Relaxed structures: P-3m1 SnS2(0001) on C2/c Bi2Ti4O11(20-1)

5 cells of SnS2(0001) on 1 of Bi2Ti4O11(20-1), with [11-20] along [010]; the film is strained by +3.8% and +2.6% in the plane and −2.8% along its normal. The learned potential PET-MAD placed the film on the substrate, for up to three pairs of terminations. DFT then relaxed up to 6 Å on each side of the interface, with the rest of the substrate held and the rest of the film rigid, and the same atoms of each slab alone.

The interface (12 Bi, 66 O, 40 S, 20 Sn and 24 Ti atoms), relaxed in r2SCAN+rVV10:
162
Lattice="3.8013 0 0 1.9007 16.2713 0 0 0 56" pbc="T T F"
O 1.028 5.157 6.59
Ti 2.903 5.366 7.078
Bi 3.114 13.281 7.136
O 4.701 14.855 7.085
O 2.926 7.045 7.635
O 4.755 11.928 7.636
O 4.803 8.87 8.505
Ti 4.748 16.052 8.455
O 2.832 1.642 8.614
O 2.916 4.455 8.65
Ti 2.762 8.553 8.732
O 2.834 15.912 8.684
O 2.883 13.173 9.236
Bi 4.849 11.718 9.73
Ti 2.842 2.989 9.782
O 2.895 10.261 9.815
O 4.741 15.006 10.059
O 0.947 2.994 10.276
Bi 0.749 6.051 10.404
O 2.844 7.686 10.375
Ti 2.845 14.942 10.453
O 2.802 4.898 11.172
O 0.94 0.168 11.448
Ti 2.884 9.402 11.645
O 2.856 2.105 11.671
O 4.761 9.151 11.838
O 2.773 13.771 11.864
Ti 0.982 1.959 11.981
O 2.855 11.081 12.331
O 0.921 6.395 12.533
O 0.998 3.544 13.2
Bi 2.595 5.132 13.265
O 2.859 8.256 13.304
Ti 2.851 12.643 13.283
Ti 4.751 8.245 13.717
O 4.744 12.633 13.696
Bi 5.007 15.756 13.735
O 0.902 1.073 13.8
O 2.881 14.493 14.468
O 4.754 9.761 14.711
Ti 0.92 2.693 14.996
O 2.838 11.71 15.132
O 2.838 2.499 15.215
O 1.038 7.105 15.173
Ti 4.722 11.516 15.351
O 0.953 4.449 15.636
O 4.781 15.987 15.879
O 4.704 13.136 16.546
Ti 0.95 5.964 16.63
Bi 3.107 14.725 16.612
O 0.942 1.577 16.651
O 2.859 5.954 17.043
Ti 2.851 1.567 17.064
Bi 2.595 9.077 17.081
O 4.8 10.666 17.147
O 0.921 7.815 17.814
O 2.848 3.082 18.058
Ti 4.782 12.286 18.343
O 2.763 0.426 18.52
O 0.963 5.031 18.478
O 2.864 12.092 18.562
Ti 2.881 4.837 18.697
O 4.749 14.041 18.983
O 2.821 9.309 19.226
O 2.899 6.457 19.893
Bi 4.496 8.046 19.959
O 4.76 11.169 19.998
Ti 4.752 15.557 19.976
Bi 1.206 2.398 20.428
Ti 2.851 11.159 20.41
O 2.843 15.546 20.389
O 2.803 3.987 20.494
O 2.881 1.136 21.161
O 2.846 12.715 21.38
Ti 2.827 5.57 21.715
O 2.937 10.025 21.824
O 4.739 14.664 21.871
O 0.945 5.415 22.035
Ti 2.819 14.4 22.063
O 2.855 7.357 22.234
O 0.992 2.623 22.524
Ti 2.853 8.858 23.241
Bi 3.063 1.462 23.288
O 2.852 4.501 23.406
O 2.848 16.104 23.36
O 4.759 8.784 23.627
Ti 0.957 4.511 23.891
O 2.801 13.534 23.894
Bi 4.615 12.05 23.961
O 2.81 10.614 24.447
O 0.875 3.032 25.036
O 2.865 7.849 24.983
Ti 2.93 15.222 25.002
O 0.968 5.835 25.08
Ti 0.953 7.709 25.214
O 4.686 14.901 25.244
O 0.857 0.466 26.112
O 4.716 11.822 26.052
Ti 0.877 2.166 26.616
O 4.802 8.898 26.575
Bi 2.571 10.498 26.561
O 2.771 2.357 27.07
S 0.848 3.371 29.149
S 2.742 0.048 29.2
S 2.744 6.692 29.195
S 2.735 13.077 29.333
S 4.635 9.971 29.434
Sn 0.844 1.163 30.616
Sn 2.743 4.455 30.551
Sn 4.642 7.704 30.672
Sn 4.638 14.231 30.701
Sn 2.737 10.991 30.891
S 2.747 2.279 31.999
S 0.839 5.491 32.011
S 2.739 15.328 32.112
S 2.739 8.732 32.162
S 4.641 12.117 32.255
S 2.733 0.086 35.068
S 0.833 3.341 35.068
S 2.733 6.595 35.068
S 4.634 9.849 35.068
S 2.733 13.104 35.068
Sn 0.83 1.173 36.493
Sn 2.731 4.428 36.493
Sn 4.631 7.682 36.493
Sn 2.731 10.936 36.493
Sn 4.631 14.191 36.493
S 2.73 2.263 37.915
S 0.83 5.517 37.915
S 2.73 8.771 37.915
S 4.631 12.026 37.915
S 2.73 15.28 37.915
S 2.733 0.086 40.833
S 0.833 3.341 40.833
S 2.733 6.595 40.833
S 4.634 9.849 40.833
S 2.733 13.104 40.833
Sn 0.83 1.173 42.257
Sn 2.731 4.428 42.257
Sn 4.631 7.682 42.257
Sn 2.731 10.936 42.257
Sn 4.631 14.191 42.257
S 2.73 2.263 43.68
S 0.83 5.517 43.68
S 2.73 8.771 43.68
S 4.631 12.026 43.68
S 2.73 15.28 43.68
S 2.729 0.095 46.612
S 0.828 3.349 46.612
S 2.729 6.603 46.612
S 4.629 9.858 46.612
S 2.729 13.112 46.612
Sn 0.828 1.18 48.036
Sn 2.729 4.435 48.036
Sn 4.629 7.689 48.036
Sn 2.729 10.943 48.036
Sn 4.629 14.197 48.036
S 2.727 2.268 49.458
S 0.827 5.523 49.458
S 2.727 8.777 49.458
S 4.628 12.031 49.458
S 2.727 15.285 49.458

The strained slab of P-3m1 SnS2(0001) alone (40 S and 20 Sn atoms), relaxed in r2SCAN+rVV10:
60
Lattice="3.8013 0 0 1.9007 16.2713 0 0 0 33.6" pbc="T T F"
S 2.716 0.058 6.716
S 0.815 3.311 6.716
S 2.716 6.566 6.716
S 4.616 9.821 6.716
S 2.716 13.074 6.716
Sn 0.817 1.145 8.137
Sn 2.717 4.399 8.137
Sn 4.618 7.654 8.137
Sn 2.716 10.908 8.137
Sn 4.618 14.163 8.137
S 2.717 2.231 9.563
S 0.817 5.484 9.562
S 2.717 8.741 9.561
S 4.617 11.994 9.563
S 2.717 15.248 9.562
S 2.716 0.061 12.495
S 0.816 3.316 12.495
S 2.716 6.57 12.495
S 4.617 9.824 12.495
S 2.716 13.079 12.495
Sn 0.813 1.148 13.919
Sn 2.714 4.403 13.919
Sn 4.615 7.657 13.919
Sn 2.714 10.911 13.919
Sn 4.615 14.165 13.919
S 2.713 2.238 15.342
S 0.813 5.492 15.342
S 2.713 8.746 15.342
S 4.614 12.001 15.342
S 2.713 15.255 15.342
S 2.716 0.061 18.259
S 0.816 3.316 18.259
S 2.716 6.57 18.259
S 4.617 9.824 18.259
S 2.716 13.079 18.259
Sn 0.813 1.148 19.684
Sn 2.714 4.403 19.684
Sn 4.615 7.657 19.684
Sn 2.714 10.911 19.684
Sn 4.615 14.165 19.684
S 2.713 2.238 21.106
S 0.813 5.492 21.106
S 2.713 8.746 21.106
S 4.614 12.001 21.106
S 2.713 15.255 21.106
S 2.712 0.07 24.038
S 0.811 3.324 24.038
S 2.712 6.578 24.038
S 4.612 9.832 24.038
S 2.712 13.087 24.038
Sn 0.811 1.155 25.463
Sn 2.712 4.41 25.463
Sn 4.612 7.664 25.463
Sn 2.712 10.918 25.463
Sn 4.612 14.172 25.463
S 2.711 2.243 26.884
S 0.81 5.497 26.884
S 2.711 8.752 26.884
S 4.611 12.006 26.884
S 2.711 15.26 26.884
